Relaxed surfaces of Sc6Ti21C26 (Fm-3m)

Miller indices refer to the conventional cell with roughly a = 13.2 Å. A slab's termination, or an adsorbate's site, needn't be the most stable one. Unless it was free, the lattice is the bulk crystal's, which may come from another functional.

A (100) slab (52 C, 12 Sc and 42 Ti atoms, net moment 1.8 μB), relaxed in r2SCAN with the first 35 atoms held:
106
Lattice="9.3224 0 0 0 9.3224 0 0 0 25.9444" pbc="T T F"
C 3.107 0 11.845
C 6.216 0 11.845
Ti 4.661 1.542 11.836
C 0 3.107 11.845
C 3.075 3.075 11.799
C 6.247 3.075 11.799
Ti 1.542 4.661 11.836
Sc 4.661 4.661 11.756
Ti 7.78 4.661 11.836
C 0 6.216 11.845
C 3.075 6.247 11.799
C 6.247 6.247 11.799
Ti 4.661 7.78 11.836
C 0 0 11.903
Ti 1.548 1.548 11.853
Ti 7.774 1.548 11.853
Ti 1.548 7.774 11.853
Ti 7.774 7.774 11.853
Ti 0 0 14.042
Ti 3.096 0 14.042
Ti 6.226 0 14.042
C 1.513 1.513 14.042
C 4.661 1.489 14.042
C 7.81 1.513 14.042
Sc 3.045 3.045 14.042
Sc 6.277 3.045 14.042
Ti 0 3.096 14.042
C 1.489 4.661 14.042
C 7.833 4.661 14.042
Ti 0 6.226 14.042
Sc 3.045 6.277 14.042
Sc 6.277 6.277 14.042
C 1.513 7.81 14.042
C 4.661 7.833 14.042
C 7.81 7.81 14.042
Sc 1.64 1.64 7.395
Sc 7.682 1.64 7.395
Sc 1.64 7.682 7.395
Sc 7.682 7.682 7.395
C 3.203 0 7.455
C 6.119 0 7.455
C 0 3.203 7.455
C 3.162 3.162 7.471
C 6.16 3.162 7.471
Ti 4.661 4.661 7.547
C 0 6.119 7.455
C 3.162 6.16 7.471
C 6.16 6.16 7.471
Ti 4.661 1.557 7.588
Ti 1.557 4.661 7.588
Ti 7.766 4.661 7.588
Ti 4.661 7.766 7.588
C 4.661 4.661 9.589
Sc 0 0 9.713
Ti 3.093 0 9.667
Ti 6.23 0 9.667
C 1.58 1.58 9.652
C 4.661 1.554 9.656
C 7.742 1.58 9.652
Ti 0 3.093 9.667
Ti 3.101 3.101 9.671
Ti 6.221 3.101 9.671
C 1.554 4.661 9.656
C 7.768 4.661 9.656
Ti 0 6.23 9.667
Ti 3.101 6.221 9.671
Ti 6.221 6.221 9.671
C 1.58 7.742 9.652
C 7.742 7.742 9.652
C 4.661 7.768 9.656
C 0 0 16.231
C 3.096 0 16.241
C 6.227 0 16.241
Ti 1.533 1.533 16.233
Ti 4.661 1.545 16.202
Ti 7.79 1.533 16.233
C 0 3.096 16.241
Ti 1.545 4.661 16.202
Ti 7.778 4.661 16.202
C 0 6.227 16.241
Ti 1.533 7.79 16.233
Ti 4.661 7.778 16.202
Ti 7.79 7.79 16.233
C 3.078 3.078 16.289
C 6.244 3.078 16.289
Sc 4.661 4.661 16.332
C 3.078 6.244 16.289
C 6.244 6.244 16.289
Ti 3.132 0 18.307
Ti 6.191 0 18.307
Ti 0 3.132 18.307
Ti 0 6.191 18.307
C 4.661 1.536 18.404
C 1.612 1.612 18.434
C 7.71 1.612 18.434
Ti 3.095 3.095 18.358
Ti 6.227 3.095 18.358
C 1.536 4.661 18.404
C 7.786 4.661 18.404
Ti 3.095 6.227 18.358
Ti 6.227 6.227 18.358
C 1.612 7.71 18.434
C 7.71 7.71 18.434
C 4.661 7.786 18.404
Sc 0 0 18.535
C 4.661 4.661 18.56

A (311) slab (78 C, 18 Sc and 63 Ti atoms, net moment 10.4 μB), relaxed in r2SCAN with the first 62 atoms held:
159
Lattice="9.3224 0 0 -4.6612 15.4594 0 0 0 28.138" pbc="T T F"
C -1.586 7.954 12.027
C 1.586 7.954 12.027
C 3.148 2.848 12.1
C 6.174 2.848 12.1
C 0 2.869 12.11
C 4.661 7.963 12.083
C -3.075 13.068 12.11
C 0 13.117 12.082
C 3.075 13.068 12.11
Ti 1.565 4.216 12.745
Ti 4.661 4.216 12.745
Ti 7.757 4.216 12.745
Sc 0 9.407 12.665
Ti 3.119 9.373 12.738
Ti 6.203 9.373 12.738
Ti -1.542 14.519 12.753
Ti 1.542 14.519 12.753
Sc 4.661 14.485 12.825
C 4.661 0.469 13.408
C 0 5.563 13.38
C 3.148 5.585 13.39
C 6.174 5.585 13.39
C -1.586 10.824 13.38
C 1.586 10.824 13.38
C 4.661 10.775 13.409
C 1.586 0.478 13.463
C 7.736 0.478 13.463
Sc -1.616 6.97 14.044
Sc 1.616 6.97 14.044
Ti 0 1.881 14.083
Ti 3.113 1.882 14.065
Ti 6.209 1.882 14.065
Ti 4.661 7.017 14.065
Ti -3.113 12.182 14.08
Ti 0 12.194 14.068
Ti 3.113 12.182 14.08
C 1.555 3.28 14.732
C 4.661 3.304 14.68
C 7.768 3.28 14.732
C 3.172 8.432 14.733
C 6.15 8.432 14.733
C -1.555 13.585 14.733
C 1.555 13.585 14.733
C 4.661 13.561 14.785
Ti 0 4.671 15.398
Ti 3.113 4.683 15.386
Ti 6.209 4.683 15.386
Ti 4.661 9.848 15.4
Sc -1.616 9.894 15.422
Sc 1.616 9.894 15.422
Ti -3.113 14.982 15.4
Ti 0 14.984 15.383
Ti 3.113 14.982 15.4
C 3.075 0.927 16.003
C 6.247 0.927 16.003
C 0 0.936 16.058
C -1.586 6.041 16.085
C 1.586 6.041 16.085
C 4.661 6.09 16.057
C -3.148 11.28 16.075
C 0 11.302 16.085
C 3.148 11.28 16.075
Sc 3.112 8.596 7.455
Sc 6.21 8.596 7.455
Ti 0 8.679 7.66
C -1.482 9.848 8.077
C 1.481 9.848 8.077
C 4.661 9.883 8.118
C 0 4.536 8.255
C 1.224 3.771 8.538
C 8.097 3.773 8.539
Sc 4.661 6.052 8.784
Ti -3.121 11.217 8.929
Ti 3.121 11.217 8.93
Ti 0 11.27 8.908
Ti -1.445 6.07 9.003
Ti 1.445 6.071 9.002
C 1.429 2.666 9.245
C 7.892 2.667 9.246
C 3.047 7.4 9.312
C 6.275 7.4 9.311
C 0 7.479 9.387
C 4.661 12.538 9.394
C -1.523 12.554 9.423
C 1.522 12.554 9.424
C 4.66 2.637 9.64
Sc -3.019 13.987 10.013
Sc 3.018 13.987 10.013
Ti -1.575 8.907 10.145
Ti 1.574 8.908 10.144
Ti 4.661 8.907 10.139
Ti 3.162 3.736 10.234
Ti 6.159 3.735 10.234
Ti 0 13.98 10.235
Ti -0.001 3.87 10.401
C 0 10.305 10.698
C 3.113 10.267 10.745
C 6.209 10.267 10.745
C -1.548 5.239 10.824
C 1.548 5.238 10.822
C 4.661 5.16 10.756
C -1.467 15.365 10.771
C 1.465 15.364 10.769
Sc 1.631 1.436 11.306
Sc 7.689 1.435 11.307
Ti 4.661 1.367 11.359
Ti 6.185 6.548 11.45
Ti 3.137 6.548 11.45
Ti 0 6.608 11.528
Ti -1.561 11.713 11.46
Ti 1.561 11.713 11.46
Ti 4.661 11.73 11.477
Ti 1.65 2.37 16.573
Ti 7.72 2.407 16.594
Ti 3.127 7.506 16.648
Ti 6.195 7.501 16.648
Sc 4.674 2.414 16.661
Ti -1.564 12.648 16.659
Ti 1.562 12.643 16.658
Ti 4.658 12.621 16.659
Sc 0.001 7.438 16.764
C 3.106 3.838 17.369
C 6.272 3.793 17.395
C -1.581 8.896 17.431
C 1.581 8.896 17.43
C 4.662 8.891 17.393
C 3.128 14.038 17.475
C -3.162 14.063 17.479
C -0.017 14.061 17.498
C -0.001 3.625 17.668
Ti -4.647 15.453 17.849
Ti 4.66 5.215 17.908
Ti 1.641 5.209 17.977
Ti 7.704 5.204 17.989
Ti -0.001 10.254 17.954
Ti 3.127 10.253 17.989
Ti 6.192 10.251 17.988
Sc 1.609 15.443 18.005
Sc 2.966 0.066 18.083
C 0.449 2.57 18.413
C 1.181 1.53 18.728
C 3.124 6.544 18.69
C 6.207 6.539 18.695
C 0.004 6.529 18.797
C -1.573 11.693 18.755
C 1.56 11.691 18.754
C 4.658 11.706 18.763
Ti -1.564 7.892 19.24
Ti 1.567 7.893 19.24
Ti 4.664 7.904 19.201
Ti -3.136 12.952 19.205
Ti -0.012 12.968 19.186
Ti 3.12 12.964 19.197
C -0.002 9.318 20.027
C 3.038 9.288 20.046
C 6.282 9.285 20.047
Ti -1.541 10.522 20.461
Ti 1.537 10.526 20.46
Sc 4.658 10.571 20.685
